Relaxed surfaces of CaCr2S4 (Pnma)

Miller indices refer to the conventional cell with roughly a = 10.9 Å, b = 3.5 Å, c = 12.8 Å. A slab's termination, or an adsorbate's site, needn't be the most stable one. Unless it was free, the lattice is the bulk crystal's, which may come from another functional.

A (100) slab (4 Ca, 8 Cr and 16 S atoms), relaxed in r2SCAN:
28
Lattice="3.5793 0 0 0 12.7945 0 0 0 25.7054" pbc="T T F"
S 2.684 2.047 7.99
Ca 0.895 4.086 7.977
S 2.684 6.117 8.641
S 0.895 11.903 9.098
Cr 0.895 7.641 9.342
Cr 0.895 1.4 9.562
S 2.684 9.106 9.714
S 0.895 3.678 10.621
Cr 2.684 11.395 10.592
S 2.684 0.905 11.099
Cr 2.684 5.154 11.128
S 0.895 6.735 11.436
S 0.895 10.792 12.27
Ca 2.684 8.609 12.672
Ca 0.895 2.214 13.034
S 2.684 4.393 13.438
S 2.684 0.34 14.27
S 0.895 7.3 14.605
Cr 0.895 11.552 14.579
Cr 0.895 4.995 15.116
S 2.684 10.074 15.084
S 0.895 2.709 15.998
Cr 2.684 7.796 16.14
Cr 2.684 1.243 16.365
S 2.684 5.505 16.609
S 0.895 12.514 17.063
S 0.895 8.441 17.713
Ca 2.684 10.48 17.727

A (101) slab (8 Ca, 16 Cr and 32 S atoms), relaxed in r2SCAN with the first 30 atoms held:
56
Lattice="3.5793 0 0 0 16.8548 0 0 0 32.5291" pbc="T T F"
S 2.684 8.354 11.789
Cr 2.684 16.139 11.858
S 2.684 13.821 12.58
S 0.895 5.88 13.148
Cr 0.895 12.314 13.119
S 2.684 3.012 13.424
S 0.895 16.748 13.432
S 2.684 10.887 13.898
Ca 0.895 8.654 14.079
Cr 2.684 5.118 14.555
Cr 0.895 2.025 14.715
Ca 2.684 15.344 15.192
S 0.895 13.11 15.373
S 0.895 4.131 15.846
S 2.684 7.25 15.839
S 2.684 1.263 16.123
Cr 2.684 11.684 16.151
S 0.895 10.177 16.69
Cr 0.895 7.858 17.413
S 0.895 15.643 17.481
Ca 2.684 3.611 18.026
Cr 2.684 0.195 18.304
S 2.684 12.627 18.454
S 0.895 5.828 18.671
S 2.684 8.457 18.928
S 0.895 1.658 19.145
Cr 0.895 14.09 19.295
Ca 0.895 10.674 19.574
S 2.684 15.497 20.118
Cr 2.684 6.427 20.187
S 2.684 15.813 7.861
Cr 0.895 0.074 8.921
S 0.895 8.502 9.11
Ca 2.684 13.455 9.77
Cr 2.684 9.753 9.993
S 2.684 5.447 10.154
S 2.684 1.25 10.268
S 0.895 15.375 10.529
S 0.895 11.434 10.578
Cr 0.895 6.885 10.945
Ca 0.895 3.52 11.192
S 2.684 4.115 20.898
Cr 0.895 2.663 21.45
S 0.895 13.137 21.59
S 0.895 6.986 21.712
S 2.684 10.04 21.692
S 2.684 1.209 22.105
Ca 0.895 15.905 22.273
Cr 2.684 11.993 22.845
Cr 0.895 9.025 23.107
Ca 2.684 5.62 23.396
S 0.895 3.409 23.868
S 0.895 11.231 24.166
Cr 2.684 1.729 24.32
S 2.684 8.139 24.404
S 0.895 0.274 24.811

A (001) slab (4 Ca, 8 Cr and 16 S atoms), relaxed in r2SCAN:
28
Lattice="3.5793 0 0 0 10.9721 0 0 0 26.8588" pbc="T T F"
S 2.684 10.831 7.585
S 0.895 7.745 8.237
Ca 2.684 2.449 8.547
Cr 2.684 6.345 8.775
S 0.895 4.588 8.948
Cr 0.895 10.083 8.986
S 0.895 1.214 10.122
S 2.684 9.626 10.669
S 2.684 6.357 11.077
Cr 0.895 4.816 11.518
Cr 2.684 0.822 11.637
S 2.684 3.257 12.178
Ca 0.895 8.373 12.399
S 0.895 0.294 13.135
S 0.895 5.781 13.724
Ca 0.895 2.886 14.462
S 2.684 8.743 14.681
Cr 2.684 6.308 15.222
Cr 0.895 10.303 15.342
S 2.684 0.871 15.783
S 2.684 4.14 16.191
S 0.895 6.701 16.737
Cr 0.895 4.598 17.873
S 0.895 10.075 17.912
Cr 2.684 0.859 18.085
Ca 2.684 7.935 18.312
S 0.895 2.26 18.622
S 2.684 5.345 19.275

A (301) slab (12 Ca, 24 Cr and 48 S atoms, net moment 0.5 μB), relaxed in r2SCAN with the first 37 atoms held:
84
Lattice="3.5793 0 0 0 39.9208 0 0 0 26.6873" pbc="T T F"
Ca 0.895 27.49 11.229
S 2.684 35.694 11.199
S 0.895 32.879 11.401
Cr 2.684 39.852 11.383
Cr 0.895 13.531 11.606
S 0.895 23.271 11.698
S 0.895 11.161 11.903
S 0.895 15.939 11.917
S 0.895 19.155 11.944
Cr 2.684 17.534 12.057
S 0.895 38.416 12.144
Ca 0.895 3.343 12.426
Cr 0.895 30.71 12.401
Ca 2.684 21.26 12.711
Cr 2.684 33.814 12.736
S 2.684 26.108 12.993
Cr 0.895 7.07 13.08
S 2.684 5.449 13.193
S 2.684 8.664 13.22
S 2.684 13.442 13.234
S 2.684 1.333 13.439
Cr 2.684 11.073 13.531
S 2.684 31.645 13.736
Cr 0.895 24.673 13.754
S 0.895 28.83 13.938
Ca 2.684 37.034 13.908
S 0.895 34.792 14.111
S 2.684 17.43 14.543
Ca 0.895 15.188 14.745
S 2.684 23.393 14.715
S 0.895 20.577 14.917
Cr 2.684 27.55 14.899
Cr 0.895 1.229 15.123
S 0.895 10.969 15.215
S 0.895 3.638 15.434
S 0.895 38.78 15.42
S 0.895 6.853 15.461
S 2.684 2.107 7.535
S 0.895 5.309 7.833
Ca 0.895 0.053 8.078
S 0.895 23.543 8.322
S 0.895 31.396 8.258
S 0.895 35.549 8.286
Cr 0.895 25.878 8.383
S 0.895 28.258 8.362
Cr 2.684 29.876 8.675
Cr 0.895 3.101 8.865
Cr 2.684 6.053 9.17
Ca 2.684 33.563 9.157
Ca 0.895 15.67 9.292
S 2.684 17.767 9.371
S 2.684 38.369 9.382
S 2.684 20.942 9.635
Cr 0.895 19.444 9.675
S 2.684 25.739 9.779
S 2.684 13.619 9.893
Cr 2.684 23.378 9.94
S 2.684 4.009 10.238
Cr 0.895 36.862 10.175
S 0.895 7.302 10.442
S 0.895 1.268 10.5
Ca 2.684 9.369 10.681
S 2.684 29.726 11.026
Cr 2.684 5.151 15.434
S 0.895 26.127 15.737
Cr 0.895 18.465 16.022
Ca 0.895 30.899 15.986
Ca 2.684 9.05 16.148
Cr 2.684 21.471 16.283
S 2.684 13.637 16.425
Cr 0.895 34.639 16.466
S 2.684 1.085 16.759
S 2.684 28.897 16.821
S 2.684 36.265 16.78
Cr 2.684 38.659 16.796
S 2.684 33.118 16.868
Ca 2.684 24.518 17.14
S 2.684 19.36 17.31
Cr 0.895 12.243 17.378
S 0.895 16.459 17.373
S 0.895 22.494 17.625
S 2.684 10.857 18.145
Cr 2.684 15.084 18.171
S 0.895 13.834 19.131
